Relaxed structures: P-3m1 MgI2(0001) on P21 Te2O5(001)

7 cells of MgI2(0001) on 4 of Te2O5(001), with [1-540] along [100]; the film is strained by −1.7% and −2.3% in the plane and +1.3% along its normal. The learned potential PET-MAD placed the film on the substrate, for up to three pairs of terminations. DFT then relaxed up to 6 Å on each side of the interface, with the rest of the substrate held and the rest of the film rigid, and the same atoms of each slab alone.

The interface (42 I, 21 Mg, 120 O and 48 Te atoms), relaxed in r2SCAN+rVV10:
231
Lattice="0 10.7413 0 -9.3615 -5.3706 0 0 0 56" pbc="T T F"
O -7.599 0.84 6.509
O -2.918 0.84 6.509
O -7.599 6.211 6.509
O -2.918 6.211 6.509
Te -9.09 -4.074 7.394
Te -9.09 1.297 7.394
Te -4.409 1.297 7.394
Te -4.409 6.667 7.394
O -8.411 -2.689 8.622
O -8.411 2.681 8.622
O -3.73 2.681 8.622
O -3.73 8.052 8.622
O -8.939 -0.074 8.776
O -4.258 -0.074 8.776
O -8.939 5.297 8.776
O -4.258 5.297 8.776
O -6.292 -1.463 9.631
O -6.363 1.237 9.594
O -1.682 1.237 9.594
O -6.292 3.908 9.631
O -1.611 3.908 9.631
O -6.363 6.608 9.594
O -1.682 6.608 9.594
O -1.611 9.278 9.631
Te -7.532 -2.748 10.306
Te -7.532 2.623 10.306
Te -2.852 2.623 10.306
Te -2.852 7.994 10.306
Te -5.209 -0.087 10.454
Te -0.529 -0.087 10.454
Te -5.209 5.283 10.454
Te -0.529 5.283 10.454
O -8.628 -1.387 11.126
O -3.947 -1.387 11.126
O -8.628 3.983 11.126
O -3.947 3.983 11.126
O -8.686 -4.075 11.151
O -8.686 1.296 11.151
O -4.005 1.296 11.151
O -4.005 6.667 11.151
O -6.567 -2.83 11.966
O -6.567 2.541 11.966
O -1.886 2.541 11.966
O -1.886 7.911 11.966
O -6.036 -0.131 12.147
O -1.356 -0.131 12.147
O -6.036 5.239 12.147
O -1.356 5.239 12.147
Te -7.012 1.25 13.327
Te -2.331 1.25 13.327
Te -7.012 6.62 13.327
Te -2.331 6.62 13.327
O -5.369 1.565 14.163
O -0.688 1.565 14.163
O -5.369 6.936 14.163
O -0.688 6.936 14.163
O -7.709 -2.4 14.261
O -7.709 2.97 14.261
O -3.029 2.97 14.261
O -3.029 8.341 14.261
Te -9.352 -2.085 15.097
Te -4.672 -2.085 15.097
Te -9.352 3.286 15.097
Te -4.672 3.286 15.097
O -8.377 -0.704 16.277
O -3.696 -0.704 16.277
O -8.377 4.667 16.277
O -3.696 4.667 16.277
O -8.923 -3.358 16.459
O -8.923 2.013 16.459
O -4.242 2.013 16.459
O -4.242 7.383 16.459
O -6.297 -2.075 17.26
O -6.311 0.617 17.298
O -1.63 0.617 17.298
O -6.297 3.296 17.26
O -1.616 3.296 17.26
O -6.311 5.987 17.298
O -1.63 5.987 17.298
O -1.616 8.667 17.26
Te -7.526 -0.71 17.929
Te -2.845 -0.71 17.929
Te -7.526 4.66 17.929
Te -2.845 4.66 17.929
Te -5.186 1.944 18.122
Te -0.505 1.944 18.122
Te -5.186 7.314 18.122
Te -0.505 7.314 18.122
O -8.651 -4.754 18.753
O -8.637 -2.063 18.791
O -3.957 -2.063 18.791
O -8.651 0.617 18.753
O -3.97 0.617 18.753
O -8.637 3.308 18.791
O -3.957 3.308 18.791
O -3.97 5.987 18.753
O -6.583 -0.779 19.592
O -1.902 -0.779 19.592
O -6.583 4.591 19.592
O -1.902 4.591 19.592
O -6.036 -3.433 19.775
O -6.036 1.937 19.775
O -1.356 1.937 19.775
O -1.356 7.308 19.775
Te -7.012 -2.052 20.954
Te -7.012 3.318 20.954
Te -2.331 3.318 20.954
Te -2.331 8.689 20.954
O -5.369 -1.737 21.79
O -5.369 3.634 21.79
O -0.688 3.634 21.79
O -0.688 9.004 21.79
O -7.709 -0.332 21.888
O -3.029 -0.332 21.888
O -7.709 5.039 21.888
O -3.029 5.039 21.888
Te -9.352 -0.016 22.724
Te -4.672 -0.016 22.724
Te -9.352 5.354 22.724
Te -4.672 5.354 22.724
O -8.401 1.339 23.942
O -3.722 1.335 23.949
O -3.72 6.708 23.944
O -8.402 -4.037 23.952
O -8.941 -1.321 24.073
O -4.263 -1.317 24.079
O -8.942 4.048 24.072
O -4.258 4.049 24.072
O -6.33 -0.039 24.926
O -1.649 -0.04 24.927
O -6.348 2.652 24.946
O -1.671 2.65 24.947
O -6.328 5.331 24.927
O -1.65 5.332 24.923
O -6.35 -2.718 24.957
O -1.671 8.026 24.951
Te -7.561 -4.06 25.626
Te -7.564 1.314 25.614
Te -2.883 1.31 25.622
Te -2.884 6.685 25.617
Te -5.199 -1.393 25.747
Te -5.196 3.972 25.735
Te -0.52 3.972 25.737
Te -0.516 9.345 25.736
O -8.69 -2.716 26.414
O -8.691 -0.041 26.442
O -8.697 2.651 26.41
O -4.009 2.653 26.414
O -8.687 5.325 26.449
O -4.006 5.326 26.445
O -4.012 8.024 26.413
O -4.003 -0.039 26.459
O -6.649 1.313 27.294
O -1.937 1.331 27.292
O -6.633 6.686 27.305
O -1.962 6.688 27.295
O -6.083 -1.423 27.416
O -6.094 3.94 27.4
O -1.405 3.947 27.407
O -1.414 9.323 27.408
Te -6.77 -0.068 28.652
Te -1.885 -0.016 28.677
Te -6.61 5.321 28.681
Te -2.028 5.313 28.66
O -0.3 0.458 29.346
O -5.034 5.797 29.375
O -0.505 5.818 29.446
O -5.291 0.444 29.507
I -1.697 2.112 32.236
I -5.698 2.863 32.227
I -0.345 8.974 32.248
I -7.052 -4.029 32.262
I -4.328 -1.008 32.299
I -8.338 -0.223 32.304
I -3.02 5.933 32.29
Mg -9.275 -4.819 33.927
Mg -3.914 1.326 33.939
Mg -5.261 5.151 33.94
Mg -6.571 -1.735 33.999
Mg -7.91 2.095 33.958
Mg -1.237 4.399 33.973
Mg -2.563 8.234 33.993
I -3.473 3.626 35.646
I -7.483 4.401 35.64
I -8.824 -2.52 35.655
I -2.116 -0.192 35.656
I -6.121 0.576 35.671
I -0.777 6.697 35.671
I -4.807 7.446 35.672
I -4.353 -0.967 39.224
I -8.365 -0.2 39.224
I -1.679 2.102 39.224
I -5.691 2.869 39.224
I -3.016 5.938 39.224
I -7.028 6.705 39.224
I -0.341 9.007 39.224
Mg -9.256 -4.803 40.917
Mg -6.582 -1.734 40.917
Mg -3.907 1.335 40.917
Mg -7.919 2.102 40.917
Mg -1.232 4.404 40.917
Mg -5.244 5.171 40.917
Mg -2.57 8.24 40.917
I -8.81 -2.5 42.61
I -2.123 -0.198 42.61
I -6.135 0.569 42.61
I -3.461 3.638 42.61
I -7.473 4.405 42.61
I -0.786 6.707 42.61
I -4.798 7.474 42.61
I -7.022 -4.025 46.136
I -4.347 -0.956 46.136
I -8.359 -0.189 46.136
I -1.672 2.113 46.136
I -5.684 2.88 46.136
I -3.01 5.949 46.136
I -0.335 9.018 46.136
Mg -9.249 -4.79 47.822
Mg -6.574 -1.721 47.822
Mg -3.899 1.348 47.822
Mg -7.912 2.115 47.822
Mg -1.225 4.417 47.822
Mg -5.237 5.184 47.822
Mg -2.562 8.253 47.822
I -8.804 -2.487 49.504
I -2.118 -0.186 49.504
I -6.13 0.581 49.504
I -3.455 3.65 49.504
I -7.467 4.418 49.504
I -0.78 6.719 49.504
I -4.792 7.487 49.504

The strained slab of P-3m1 MgI2(0001) alone (42 I and 21 Mg atoms), relaxed in r2SCAN+rVV10:
63
Lattice="0 10.7413 0 -9.3615 -5.3706 0 0 0 30.24" pbc="T T F"
I -7.048 -4.041 6.533
I -4.372 -0.973 6.534
I -8.386 -0.203 6.535
I -1.697 2.097 6.535
I -5.71 2.864 6.534
I -3.036 5.932 6.533
I -0.361 9.003 6.533
Mg -9.275 -4.805 8.219
Mg -6.602 -1.736 8.219
Mg -3.927 1.333 8.219
Mg -7.939 2.102 8.22
Mg -1.252 4.402 8.22
Mg -5.264 5.17 8.219
Mg -2.589 8.237 8.219
I -8.83 -2.503 9.906
I -2.142 -0.202 9.905
I -6.156 0.566 9.905
I -3.481 3.636 9.906
I -7.492 4.404 9.907
I -0.805 6.705 9.907
I -4.818 7.472 9.906
I -7.043 -4.029 13.427
I -4.368 -0.96 13.427
I -8.38 -0.193 13.427
I -1.693 2.109 13.427
I -5.705 2.876 13.427
I -3.031 5.945 13.427
I -0.356 9.014 13.427
Mg -9.271 -4.796 15.121
Mg -6.596 -1.727 15.121
Mg -3.921 1.342 15.121
Mg -7.934 2.109 15.121
Mg -1.247 4.411 15.121
Mg -5.259 5.178 15.121
Mg -2.584 8.247 15.121
I -8.825 -2.492 16.813
I -2.138 -0.191 16.813
I -6.15 0.577 16.813
I -3.475 3.646 16.813
I -7.487 4.413 16.813
I -0.801 6.714 16.813
I -4.813 7.482 16.813
I -7.037 -4.018 20.339
I -4.362 -0.949 20.339
I -8.374 -0.182 20.339
I -1.687 2.12 20.339
I -5.699 2.887 20.339
I -3.024 5.956 20.339
I -0.35 9.025 20.339
Mg -9.264 -4.782 22.025
Mg -6.589 -1.714 22.025
Mg -3.914 1.355 22.025
Mg -7.926 2.123 22.025
Mg -1.239 4.424 22.025
Mg -5.252 5.192 22.025
Mg -2.577 8.26 22.025
I -8.819 -2.48 23.708
I -2.132 -0.178 23.708
I -6.144 0.589 23.708
I -3.47 3.658 23.708
I -7.482 4.425 23.708
I -0.795 6.727 23.708
I -4.807 7.494 23.708
